Relaxed structures: I4/mmm In(101) on P63/mmc Mg(0001)

12 cells of In(101) on 13 of Mg(0001), with [13-1] along [7-5-20]; the film is strained by −1.1% and −1.7% in the plane and +2.5% along its normal. The learned potential PET-MAD placed the film on the substrate, for up to three pairs of terminations. DFT then relaxed up to 6 Å on each side of the interface, with the rest of the substrate held and the rest of the film rigid, and the same atoms of each slab alone.

The interface (In60Mg65), relaxed in r2SCAN+rVV10:
125
Lattice="-3.1418 10.8834 0 -7.8544 -8.1625 0 0 0 38.4" pbc="T T F"
Mg -7.854 -4.534 7.262
Mg -4.713 -4.534 7.262
Mg -9.425 -1.814 7.262
Mg -6.283 -1.814 7.262
Mg -3.142 -1.814 7.262
Mg -7.854 0.907 7.262
Mg -4.713 0.907 7.262
Mg -1.571 0.907 7.262
Mg -9.425 3.628 7.262
Mg -6.283 3.628 7.262
Mg -3.142 3.628 7.262
Mg -4.713 6.349 7.262
Mg -3.142 9.07 7.262
Mg -7.853 -6.35 9.879
Mg -6.282 -3.629 9.879
Mg -7.853 -0.908 9.879
Mg -4.711 -0.908 9.879
Mg -1.57 -0.908 9.879
Mg -9.424 1.813 9.879
Mg -6.282 1.813 9.879
Mg -3.14 1.813 9.879
Mg -7.853 4.534 9.879
Mg -4.711 4.534 9.879
Mg -1.57 4.534 9.879
Mg -6.282 7.254 9.879
Mg -3.14 7.254 9.879
Mg -7.854 -4.535 12.476
Mg -4.713 -4.535 12.476
Mg -9.425 -1.814 12.476
Mg -6.284 -1.814 12.476
Mg -3.142 -1.814 12.476
Mg -7.854 0.907 12.476
Mg -4.713 0.907 12.476
Mg -1.571 0.907 12.476
Mg -9.425 3.628 12.476
Mg -6.284 3.628 12.476
Mg -3.142 3.628 12.476
Mg -4.713 6.349 12.476
Mg -3.142 9.069 12.476
Mg -7.831 -6.352 15.041
Mg -7.875 -0.933 15.045
Mg -1.586 -0.889 15.032
Mg -9.429 1.796 15.025
Mg -3.164 7.247 15.04
Mg -6.283 -3.635 15.058
Mg -4.736 -0.901 15.058
Mg -6.298 1.807 15.064
Mg -3.143 1.821 15.065
Mg -7.837 4.537 15.055
Mg -4.719 4.536 15.079
Mg -1.573 4.516 15.068
Mg -6.294 7.276 15.059
Mg -3.187 9.088 17.545
Mg -4.685 -4.541 17.646
Mg -9.509 -1.83 17.619
Mg -3.156 -1.713 17.631
Mg -7.876 0.803 17.612
Mg -4.678 0.928 17.65
Mg -1.484 0.985 17.607
Mg -9.331 3.553 17.575
Mg -4.782 6.38 17.643
Mg -7.793 -4.546 17.659
Mg -6.302 -1.836 17.656
Mg -6.265 3.56 17.672
Mg -3.143 3.659 17.681
In -6.112 -3.717 20.239
In -8.214 -1.28 20.241
In -7.063 -6.838 20.317
In -5.187 -0.586 20.253
In -2.197 0.149 20.326
In -7.663 2.019 20.288
In -4.536 2.621 20.27
In -1.444 3.45 20.282
In -6.829 5.005 20.28
In -3.466 5.779 20.262
In -5.889 7.906 20.28
In -2.77 8.967 20.441
In -4.29 -4.03 23.046
In -5.064 4.56 23.048
In -7.441 -4.958 23.063
In -6.652 -1.797 23.057
In -3.542 -0.879 23.1
In -0.362 0.014 23.127
In -8.965 0.459 23.14
In -5.893 1.4 23.056
In -2.741 2.266 23.075
In -8.225 3.689 23.092
In -1.925 5.448 23.064
In -4.288 7.721 23.119
In -5.433 -5.463 25.918
In -7.789 -3.195 25.918
In -4.647 -2.288 25.918
In -1.506 -1.381 25.918
In -7.004 -0.021 25.918
In -3.862 0.886 25.918
In -0.72 1.793 25.918
In -9.36 2.246 25.918
In -6.218 3.153 25.918
In -3.076 4.06 25.918
In -5.433 6.328 25.918
In -2.291 7.235 25.918
In -6.723 -6.812 28.63
In -5.938 -3.638 28.63
In -2.796 -2.731 28.63
In -8.294 -1.37 28.63
In -5.153 -0.464 28.63
In -2.011 0.443 28.63
In -7.509 1.804 28.63
In -4.367 2.711 28.63
In -1.225 3.618 28.63
In -6.723 4.978 28.63
In -3.582 5.885 28.63
In -2.796 9.059 28.63
In -7.229 -4.976 31.379
In -4.087 -4.069 31.379
In -6.444 -1.801 31.379
In -3.302 -0.894 31.379
In -0.16 0.012 31.379
In -8.8 0.466 31.379
In -5.658 1.373 31.379
In -2.517 2.28 31.379
In -8.015 3.64 31.379
In -4.873 4.547 31.379
In -1.731 5.454 31.379
In -4.087 7.722 31.379

The strained slab of I4/mmm In(101) alone (In60), relaxed in r2SCAN+rVV10:
60
Lattice="-3.1418 10.8834 0 -7.8544 -8.1625 0 0 0 24" pbc="T T F"
In -6.874 -6.809 6.363
In -6.088 -3.635 6.363
In -2.947 -2.728 6.363
In -8.445 -1.368 6.363
In -5.303 -0.461 6.363
In -2.161 0.446 6.363
In -7.659 1.807 6.363
In -4.518 2.713 6.363
In -1.376 3.62 6.363
In -6.874 4.981 6.363
In -3.732 5.888 6.363
In -2.947 9.062 6.363
In -7.351 -4.998 9.181
In -4.209 -4.091 9.181
In -6.565 -1.824 9.181
In -3.423 -0.917 9.181
In -0.282 -0.01 9.181
In -8.921 0.444 9.181
In -5.78 1.351 9.181
In -2.638 2.258 9.181
In -8.136 3.618 9.181
In -4.994 4.525 9.181
In -1.852 5.432 9.181
In -4.209 7.699 9.181
In -5.551 -5.417 11.98
In -7.907 -3.15 11.98
In -4.765 -2.243 11.98
In -1.624 -1.336 11.98
In -7.122 0.024 11.98
In -3.98 0.931 11.98
In -0.838 1.838 11.98
In -9.478 2.292 11.98
In -6.336 3.199 11.98
In -3.195 4.106 11.98
In -5.551 6.373 11.98
In -2.409 7.28 11.98
In -6.841 -6.767 14.692
In -6.056 -3.593 14.692
In -2.914 -2.686 14.692
In -8.412 -1.325 14.692
In -5.271 -0.418 14.692
In -2.129 0.489 14.692
In -7.627 1.849 14.692
In -4.485 2.756 14.692
In -1.343 3.663 14.692
In -6.841 5.023 14.692
In -3.7 5.93 14.692
In -2.914 9.105 14.692
In -7.347 -4.931 17.441
In -4.206 -4.024 17.441
In -6.562 -1.756 17.441
In -3.42 -0.849 17.441
In -0.278 0.058 17.441
In -8.918 0.511 17.441
In -5.776 1.418 17.441
In -2.635 2.325 17.441
In -8.133 3.685 17.441
In -4.991 4.592 17.441
In -1.849 5.499 17.441
In -4.205 7.767 17.441
